Relaxed point defects in KBa7Hf8N16 (R-3m)

Each is one defect in a periodic cell, named by the atoms that it adds and removes. Nearby atoms may have rearranged, and its site needn't be the most stable one. Unless it was free, the lattice is the bulk crystal's, which may come from another functional.

One N vacancy (Ba21Hf24K3N47), relaxed in r2SCAN:
95
Lattice="10.1085 5.8361 0 0 -11.6723 0 -3.3695 -1.9454 -12.5839" pbc="T T T"
Ba -1.673 -4.855 -12.566
K 3.372 -1.937 -12.574
Ba -1.681 -10.704 -12.451
Ba 3.342 -7.795 -12.549
N -1.691 -6.764 -10.609
N 1.704 -6.788 -10.555
N 5.015 -6.827 -10.609
N 0.011 -3.889 -10.574
N 1.7 -0.984 -10.605
N 3.371 1.933 -10.575
N 6.743 1.917 -10.559
N -1.661 -12.581 -10.475
N -0.041 -9.779 -10.481
N 3.375 -3.925 -10.548
N 6.779 -3.913 -10.533
N 5.085 -0.959 -10.549
Hf -1.672 -8.49 -9.556
Hf 6.519 -5.983 -9.552
Hf 1.791 -2.98 -9.467
Hf 0.224 -0.133 -9.52
Hf 3.482 -0.063 -9.47
Hf 1.608 -8.809 -9.404
Hf 3.276 -5.882 -9.444
Hf 0.028 -5.747 -9.449
Hf 5.137 -2.966 -9.414
Hf -1.678 -2.837 -9.412
Hf 6.735 0.105 -9.449
Hf 4.979 2.853 -9.445
N 1.637 -10.722 -8.261
N -0.046 -7.785 -8.302
N 3.358 -7.808 -8.259
N 6.719 -7.74 -8.297
N 1.688 -4.863 -8.29
N 5.129 -4.901 -8.282
N -1.674 -4.837 -8.255
N 3.4 -1.962 -8.278
N 6.811 -1.994 -8.284
N 0.006 -1.9 -8.264
N 5.052 0.969 -8.294
Ba -1.675 -6.804 -6.353
Ba 5.048 -6.816 -6.347
Ba 0.019 -3.875 -6.256
Ba 3.373 -3.913 -6.268
Ba 1.703 -0.974 -6.348
Ba 5.084 -0.966 -6.269
Ba 6.724 1.954 -6.27
Ba 1.672 -6.808 -6.25
Ba 3.359 1.926 -6.245
Ba 0.012 -9.717 -6.073
Ba 6.707 -3.88 -6.059
Ba 8.427 4.839 -6.088
N 5.075 -2.932 -4.353
N 8.418 2.95 -4.366
N -0.001 -11.67 -4.286
N 1.646 -8.775 -4.348
N 5.027 -8.766 -4.308
N 0.007 -5.805 -4.312
N 3.366 -5.842 -4.278
N 6.748 -5.821 -4.309
N 1.678 -2.92 -4.302
N 8.401 -2.928 -4.314
N 3.392 0.01 -4.312
N 6.746 0.005 -4.276
Hf 3.369 -1.945 -3.159
Hf 0.015 -7.771 -3.112
Hf 3.384 -7.761 -3.115
Hf 1.682 -4.868 -3.124
Hf 5.014 -4.89 -3.101
Hf 0.038 -1.93 -3.109
Hf 6.752 -1.901 -3.111
Hf 1.675 0.964 -3.088
Hf 5.046 0.97 -3.135
Hf 8.407 0.954 -3.142
Hf 6.731 3.883 -3.131
Hf 8.422 -4.874 -3.049
N -0.002 -9.701 -2.004
N 1.648 -6.823 -2.015
N 5.054 -6.826 -2.031
N 8.399 -6.821 -2.008
N 0 -3.88 -1.981
N 3.392 -3.864 -2.023
N 6.749 -3.894 -1.958
N 1.702 -0.978 -2.032
N 5.033 -0.994 -2.016
N 8.437 -0.971 -2.036
N 3.366 1.938 -1.977
N 6.752 1.989 -2.019
Ba 3.369 -0.032 -0.053
Ba 10.068 0.013 -0.054
Ba 5.064 -8.74 -0.048
K 3.373 -5.843 -0.015
Ba 5.05 -2.925 -0.04
Ba 8.404 -2.873 -0.032
K 0.013 -0.01 -0.001
Ba 8.429 2.936 -0.044
